Relaxed structures: Pmmn Cu3Al(100) on I-4 Ni3P(101)

2 cells of Cu3Al(100) on 1 of Ni3P(101), with [011] along [1-1-1]; the film is strained by −1.7% and −3.4% in the plane and +1.3% along its normal. The learned potential PET-MAD placed the film on the substrate, for up to three pairs of terminations. DFT then relaxed up to 6 Å on each side of the interface, with the rest of the substrate held and the rest of the film rigid, and the same atoms of each slab alone.

The interface (12 Al, 36 Cu, 36 Ni and 12 P atoms), relaxed in r2SCAN+rVV10:
96
Lattice="6.6159 0 0 0.7042 6.5784 0 0 0 36" pbc="T T F"
Ni 6.256 0.707 6.514
Ni 2.308 2.325 6.678
P 4.154 1.166 6.805
Ni 2.927 6.474 6.966
P 2.23 4.447 7.153
Ni 6.816 3.496 7.381
Ni 4.283 3.436 7.505
Ni 5.304 5.787 7.701
P 0.927 1.403 8.024
Ni 0.971 5.772 8.413
Ni 5.453 1.597 8.653
Ni 3.055 1.109 8.963
Ni 3.448 5.11 9.07
Ni 1.818 3.238 9.207
Ni 5.954 4.045 9.566
P 4.024 3.041 9.696
Ni 0.797 1.082 10.231
Ni 5.588 6.321 10.188
Ni 1.459 5.241 10.761
P 3.417 6.452 10.778
P 0.732 3.212 11.139
Ni 5.364 2.186 11.204
Ni 2.759 2.099 11.329
Ni 3.95 4.434 11.45
P 6.144 0.149 11.904
Ni 6.17 4.62 12.333
Ni 4.054 0.284 12.507
Ni 2.327 6.425 12.778
Ni 2.053 3.873 12.915
Ni 0.416 1.979 13.035
P 2.659 1.805 13.535
Ni 4.604 2.806 13.455
Ni 4.162 5.081 14.089
Ni 6.734 6.405 14.133
Ni 6.648 3.997 14.674
P 1.994 5.173 14.679
Ni 3.994 0.878 14.986
P 5.951 1.972 15.034
Ni 1.404 0.845 15.11
Ni 2.686 3.189 15.265
P 5.397 5.461 15.873
Ni 4.898 3.333 16.451
Ni 3.314 5.444 16.504
Ni 0.824 5.238 16.698
Ni 0.774 2.674 16.788
Ni 5.492 0.798 16.911
Ni 3.046 1.547 17.042
P 1.165 0.522 17.274
Cu 5.327 5.116 18.349
Cu 3.471 3.486 18.538
Cu 5.86 2.611 18.741
Al 1.082 4.192 18.86
Cu 2.975 5.897 18.942
Al 4.114 0.988 19.016
Cu 6.435 0.073 19.059
Cu 1.666 1.824 19.076
Al 4.924 3.668 20.823
Cu 2.55 4.444 20.941
Cu 6.751 5.283 21.028
Cu 4.404 6.102 20.998
Al 1.292 0.346 21.09
Cu 5.507 1.208 21.063
Cu 3.107 2.029 21.063
Cu 0.689 2.845 21.055
Al 4.058 0.946 23.147
Cu 5.887 2.599 23.143
Cu 3.5 3.428 23.111
Al 1.112 4.24 23.129
Cu 5.32 5.055 23.109
Cu 2.946 5.861 23.144
Cu 6.448 0.138 23.152
Cu 1.654 1.773 23.157
Al 1.278 0.359 25.261
Cu 5.506 1.174 25.263
Cu 3.11 2.002 25.261
Cu 0.722 2.821 25.261
Al 4.938 3.648 25.261
Cu 2.55 4.463 25.263
Cu 6.77 5.292 25.261
Cu 4.382 6.111 25.261
Cu 6.468 0.119 27.361
Al 4.074 0.933 27.365
Cu 1.671 1.754 27.359
Cu 5.896 2.587 27.357
Cu 3.513 3.409 27.361
Al 1.119 4.222 27.365
Cu 5.331 5.043 27.359
Cu 2.94 5.876 27.357
Cu 5.504 1.173 29.471
Cu 3.114 1.998 29.463
Cu 0.721 2.821 29.469
Cu 2.548 4.463 29.471
Cu 6.774 5.287 29.463
Cu 4.381 6.11 29.469
Al 1.285 0.35 29.579
Al 4.945 3.639 29.579

The slab of I-4 Ni3P(101) alone (36 Ni and 12 P atoms), relaxed in r2SCAN+rVV10:
48
Lattice="6.6159 0 0 0.7042 6.5784 0 0 0 24" pbc="T T F"
Ni 6.256 0.707 6.541
Ni 2.308 2.325 6.704
P 4.154 1.166 6.831
Ni 2.927 6.474 6.993
P 2.23 4.447 7.179
Ni 6.816 3.496 7.408
Ni 4.283 3.436 7.531
Ni 5.304 5.787 7.728
P 0.927 1.403 8.051
Ni 0.971 5.772 8.439
Ni 5.453 1.597 8.679
Ni 3.055 1.109 8.989
Ni 3.448 5.11 9.096
Ni 1.818 3.238 9.233
Ni 5.954 4.045 9.592
P 4.024 3.041 9.722
Ni 5.588 6.321 10.214
Ni 0.797 1.082 10.258
Ni 1.459 5.241 10.787
P 3.417 6.452 10.805
Ni 5.364 2.186 11.23
P 0.732 3.212 11.166
Ni 2.759 2.099 11.355
Ni 3.95 4.434 11.476
P 6.144 0.149 11.93
Ni 6.167 4.624 12.345
Ni 4.051 0.293 12.554
Ni 2.337 6.432 12.795
Ni 0.415 1.977 13.047
Ni 2.06 3.878 12.951
Ni 4.586 2.792 13.467
P 2.634 1.821 13.591
Ni 4.26 5.073 14.156
Ni 6.708 6.392 14.157
Ni 6.652 3.975 14.654
P 2.061 5.226 14.672
P 5.947 1.925 15.028
Ni 3.946 0.913 15.061
Ni 1.372 0.839 15.156
Ni 2.547 3.245 15.354
P 5.47 5.375 16.048
Ni 4.762 3.26 16.234
Ni 3.369 5.711 16.428
Ni 0.972 5.234 16.565
Ni 0.614 2.597 16.698
Ni 5.561 0.741 16.859
Ni 2.947 1.596 17.096
P 1.114 0.528 17.468

The strained slab of Pmmn Cu3Al(100) alone (12 Al and 36 Cu atoms), relaxed in r2SCAN+rVV10:
48
Lattice="6.6159 0 0 0.7042 6.5784 0 0 0 24" pbc="T T F"
Al 4.029 0.972 6.582
Al 1.073 4.261 6.581
Cu 6.428 0.147 6.699
Cu 1.637 1.787 6.699
Cu 5.864 2.611 6.698
Cu 3.472 3.436 6.699
Cu 5.298 5.077 6.699
Cu 2.908 5.9 6.698
Al 1.268 0.363 8.801
Cu 5.487 1.176 8.81
Cu 3.103 2.003 8.829
Cu 0.715 2.833 8.81
Al 4.928 3.652 8.801
Cu 2.531 4.465 8.809
Cu 6.763 5.292 8.829
Cu 4.375 6.122 8.81
Cu 6.443 0.135 10.927
Al 4.049 0.951 10.933
Cu 1.649 1.772 10.927
Cu 5.886 2.587 10.927
Cu 3.487 3.424 10.927
Al 1.093 4.24 10.933
Cu 5.309 5.062 10.927
Cu 2.931 5.876 10.927
Al 1.265 0.368 13.051
Cu 5.493 1.182 13.053
Cu 3.098 2.011 13.051
Cu 0.709 2.83 13.051
Al 4.926 3.657 13.051
Cu 2.537 4.471 13.053
Cu 6.758 5.3 13.051
Cu 4.369 6.119 13.051
Cu 1.658 1.762 15.149
Cu 5.883 2.595 15.147
Cu 5.318 5.052 15.149
Cu 2.927 5.885 15.147
Cu 6.455 0.128 15.151
Al 4.062 0.942 15.155
Cu 3.5 3.417 15.151
Al 1.106 4.231 15.155
Cu 5.491 1.182 17.261
Cu 3.101 2.006 17.253
Cu 0.708 2.829 17.259
Cu 2.535 4.471 17.261
Cu 6.761 5.295 17.253
Cu 4.368 6.118 17.259
Al 1.272 0.359 17.369
Al 4.932 3.648 17.369

The interface (12 Al, 36 Cu, 36 Ni and 12 P atoms), relaxed in r2SCAN+rVV10:
96
Lattice="6.6159 0 0 0.7042 6.5784 0 0 0 38.4" pbc="T T F"
P 1.038 1.289 7.544
Ni 0.964 5.931 8.039
Ni 5.61 1.642 8.206
Ni 3.066 1.119 8.422
Ni 3.363 5.129 8.489
Ni 1.715 3.208 8.556
P 4.023 3.083 8.892
Ni 5.995 4.065 9.041
Ni 5.593 6.339 9.58
Ni 0.84 1.066 9.825
Ni 1.478 5.189 10.204
P 3.465 6.44 10.196
P 0.73 3.192 10.545
Ni 5.325 2.192 10.604
Ni 2.815 2.155 10.748
Ni 3.967 4.407 10.826
P 6.135 0.121 11.34
Ni 6.161 4.615 11.733
Ni 4.053 0.323 11.941
Ni 2.338 6.444 12.182
Ni 2.061 3.868 12.327
Ni 0.406 1.972 12.432
Ni 4.579 2.793 12.857
P 2.639 1.798 12.977
Ni 4.174 5.073 13.462
Ni 6.71 6.417 13.562
Ni 6.652 3.99 14.029
P 2.021 5.185 14.049
P 5.939 1.969 14.413
Ni 3.952 0.927 14.496
Ni 1.381 0.834 14.563
Ni 2.572 3.178 14.733
P 5.434 5.449 15.213
Ni 4.781 3.344 15.686
Ni 3.348 5.545 15.839
Ni 0.928 5.174 16.033
Ni 0.664 2.651 16.146
Ni 5.625 0.731 16.277
P 1.265 0.551 16.743
Ni 3.204 1.61 16.746
Ni 5.317 5.114 17.466
Ni 2.846 3.85 17.716
Ni 5.326 2.68 18.016
P 0.619 3.997 17.962
P 4.51 0.634 18.27
Ni 0.717 6.232 18.344
Ni 3.256 6.255 18.283
Ni 1.268 1.96 18.405
Al 4.424 4.139 19.715
Cu 2.075 4.844 20.057
Cu 6.849 3.235 20.239
Cu 5.14 1.571 20.272
Cu 2.751 2.426 20.257
Al 0.938 0.7 20.364
Cu 6.309 5.649 20.444
Cu 4.022 6.545 20.474
Cu 4.13 2.568 22.347
Cu 3.569 5.003 22.276
Cu 6.516 1.758 22.408
Al 1.73 3.402 22.354
Cu 5.944 4.196 22.358
Cu 1.219 5.843 22.408
Al 4.707 0.117 22.501
Cu 2.296 0.943 22.47
Al 0.84 0.693 24.537
Cu 5.057 1.527 24.529
Cu 2.682 2.334 24.523
Cu 6.905 3.17 24.505
Al 4.507 3.989 24.478
Cu 2.125 4.8 24.511
Cu 6.363 5.602 24.524
Cu 3.944 6.447 24.527
Al 4.687 0.109 26.642
Cu 2.298 0.923 26.644
Cu 6.519 1.752 26.641
Cu 4.13 2.571 26.641
Al 1.731 3.398 26.642
Cu 5.958 4.212 26.644
Cu 3.563 5.041 26.641
Cu 1.174 5.86 26.641
Al 0.867 0.683 28.746
Cu 5.079 1.503 28.74
Cu 2.688 2.336 28.737
Cu 6.921 3.158 28.741
Al 4.527 3.972 28.746
Cu 2.123 4.793 28.74
Cu 6.348 5.625 28.737
Cu 3.965 6.447 28.741
Cu 6.523 1.747 30.843
Cu 4.13 2.57 30.849
Cu 3.567 5.036 30.843
Cu 1.174 5.859 30.849
Cu 2.297 0.923 30.852
Cu 5.957 4.212 30.852
Al 4.694 0.1 30.959
Al 1.738 3.389 30.959

The slab of I-4 Ni3P(101) alone (36 Ni and 12 P atoms), relaxed in r2SCAN+rVV10:
48
Lattice="6.6159 0 0 0.7042 6.5784 0 0 0 24" pbc="T T F"
P 1.038 1.289 6.564
Ni 0.964 5.931 7.058
Ni 5.61 1.642 7.226
Ni 3.066 1.119 7.442
Ni 3.363 5.129 7.508
Ni 1.715 3.208 7.575
P 4.023 3.083 7.912
Ni 5.995 4.065 8.06
Ni 5.593 6.339 8.6
Ni 0.84 1.066 8.844
Ni 1.478 5.189 9.224
P 3.465 6.44 9.215
Ni 5.325 2.192 9.624
P 0.73 3.192 9.564
Ni 2.815 2.155 9.768
Ni 3.967 4.407 9.846
P 6.135 0.121 10.359
Ni 6.161 4.615 10.753
Ni 4.053 0.323 10.961
Ni 2.338 6.444 11.202
Ni 2.061 3.868 11.346
Ni 0.406 1.972 11.451
Ni 4.579 2.793 11.877
P 2.639 1.798 11.996
Ni 4.183 5.075 12.476
Ni 6.718 6.421 12.581
Ni 6.658 3.986 13.041
P 2.03 5.199 13.061
P 5.948 1.969 13.437
Ni 3.95 0.948 13.525
Ni 1.373 0.845 13.627
Ni 2.539 3.181 13.762
P 5.457 5.454 14.23
Ni 4.744 3.363 14.659
Ni 3.373 5.606 14.816
Ni 0.95 5.153 15.037
Ni 0.636 2.648 15.193
Ni 5.653 0.703 15.276
Ni 3.241 1.601 15.803
P 1.282 0.536 15.86
Ni 2.721 3.89 16.422
Ni 5.327 5.055 16.423
Ni 5.344 2.611 16.9
P 0.583 3.958 17.059
P 4.583 0.58 17.303
Ni 3.339 6.194 17.254
Ni 0.707 6.182 17.352
Ni 1.311 1.949 17.452

The interface (12 Al, 36 Cu, 36 Ni and 12 P atoms), relaxed in r2SCAN+rVV10:
96
Lattice="6.6159 0 0 0.7042 6.5784 0 0 0 38.4" pbc="T T F"
Ni 4.644 2.426 7.688
Ni 4.991 6.413 7.665
Ni 3.332 4.536 7.872
P 5.481 4.355 8.113
Ni 0.784 5.311 8.242
Ni 6.278 0.98 8.761
Ni 2.274 2.376 8.88
P 4.108 1.157 9.309
Ni 2.88 6.522 9.255
Ni 6.742 3.423 9.691
P 2.159 4.455 9.651
Ni 4.232 3.398 9.935
Ni 5.354 5.704 10.013
P 0.954 1.421 10.399
Ni 0.975 5.889 10.841
Ni 5.468 1.575 11.074
Ni 3.045 1.125 11.316
Ni 3.444 5.139 11.441
Ni 1.811 3.242 11.548
Ni 5.987 4.056 11.973
P 4.041 3.07 12.109
Ni 5.578 6.327 12.572
Ni 0.81 1.108 12.651
Ni 1.46 5.258 13.136
P 3.428 6.478 13.168
P 0.758 3.229 13.542
Ni 5.384 2.208 13.609
Ni 2.788 2.116 13.727
Ni 3.942 4.458 13.827
P 6.137 0.182 14.29
Ni 6.17 4.661 14.685
Ni 4.04 0.348 14.935
Ni 2.321 6.521 15.133
Ni 2.087 3.854 15.309
Ni 0.422 2.033 15.475
Ni 4.554 2.71 15.839
P 2.614 1.784 16.123
Ni 4.147 5.034 16.273
Ni 6.697 6.514 16.516
P 1.919 5.287 16.921
Ni 6.676 4.051 17.006
P 5.956 1.991 17.468
Ni 1.25 1.026 17.819
Ni 3.937 1.051 17.812
Ni 2.337 3.286 17.823
P 5.434 5.513 18.047
Ni 4.636 3.469 18.286
Ni 3.306 5.629 18.443
Cu 0.903 5.349 19.279
Cu 6.131 1.311 19.844
Cu 1.366 2.9 20.042
Cu 3.757 2.096 20.101
Al 1.895 0.464 20.156
Cu 5.066 6.226 20.198
Al 5.705 3.818 20.321
Cu 3.184 4.418 20.348
Cu 0.434 0.242 22.175
Al 4.683 1.069 22.242
Cu 2.302 1.894 22.222
Al 1.668 4.364 22.247
Cu 6.548 2.656 22.258
Cu 5.92 5.192 22.334
Cu 3.543 5.983 22.26
Cu 4.14 3.512 22.357
Al 1.893 0.475 24.355
Cu 6.123 1.276 24.369
Cu 3.721 2.112 24.404
Cu 1.355 2.929 24.373
Al 5.576 3.746 24.408
Cu 3.163 4.581 24.4
Cu 0.765 5.42 24.38
Cu 4.984 6.23 24.401
Cu 0.456 0.238 26.51
Al 4.683 1.053 26.51
Cu 2.283 1.881 26.512
Cu 6.511 2.7 26.51
Cu 4.116 3.527 26.51
Al 1.727 4.342 26.51
Cu 5.942 5.17 26.512
Cu 3.556 5.989 26.51
Al 1.891 0.483 28.614
Cu 6.111 1.295 28.608
Cu 3.729 2.118 28.606
Cu 1.337 2.95 28.61
Al 5.551 3.772 28.614
Cu 3.156 4.584 28.608
Cu 0.773 5.407 28.606
Cu 4.997 6.239 28.61
Cu 0.455 0.237 30.718
Cu 2.282 1.879 30.72
Cu 6.507 2.704 30.712
Cu 4.115 3.526 30.718
Cu 5.942 5.168 30.72
Cu 3.551 5.993 30.712
Al 4.675 1.061 30.828
Al 1.719 4.35 30.828

The slab of I-4 Ni3P(101) alone (36 Ni and 12 P atoms), relaxed in r2SCAN+rVV10:
48
Lattice="6.6159 0 0 0.7042 6.5784 0 0 0 24" pbc="T T F"
Ni 4.991 6.413 6.544
Ni 4.644 2.426 6.567
Ni 3.332 4.536 6.752
P 5.481 4.355 6.993
Ni 0.784 5.311 7.121
Ni 6.278 0.98 7.64
Ni 2.274 2.376 7.759
Ni 2.88 6.522 8.135
P 4.108 1.157 8.189
P 2.159 4.455 8.53
Ni 6.742 3.423 8.57
Ni 4.232 3.398 8.814
Ni 5.354 5.704 8.893
P 0.954 1.421 9.278
Ni 0.975 5.889 9.721
Ni 5.468 1.575 9.954
Ni 3.045 1.125 10.195
Ni 3.444 5.139 10.32
Ni 1.811 3.242 10.427
Ni 5.987 4.056 10.852
P 4.041 3.07 10.988
Ni 0.81 1.108 11.531
Ni 5.578 6.327 11.452
Ni 1.46 5.258 12.015
P 3.424 6.47 12.048
P 0.745 3.234 12.415
Ni 5.375 2.198 12.487
Ni 2.78 2.116 12.598
Ni 3.942 4.452 12.718
P 6.151 0.161 13.193
Ni 6.169 4.65 13.601
Ni 4.056 0.319 13.802
Ni 2.327 6.456 14.025
Ni 2.045 3.905 14.176
Ni 0.434 2.005 14.306
Ni 4.629 2.754 14.729
P 2.678 1.798 14.867
Ni 4.121 5.051 15.224
Ni 6.71 6.476 15.454
Ni 6.714 4.024 15.918
P 1.935 5.261 15.972
Ni 1.415 0.921 16.418
P 6.056 1.951 16.38
Ni 3.991 0.959 16.458
Ni 2.483 3.193 16.522
P 5.38 5.45 16.986
Ni 4.71 3.403 17.177
Ni 3.327 5.609 17.499
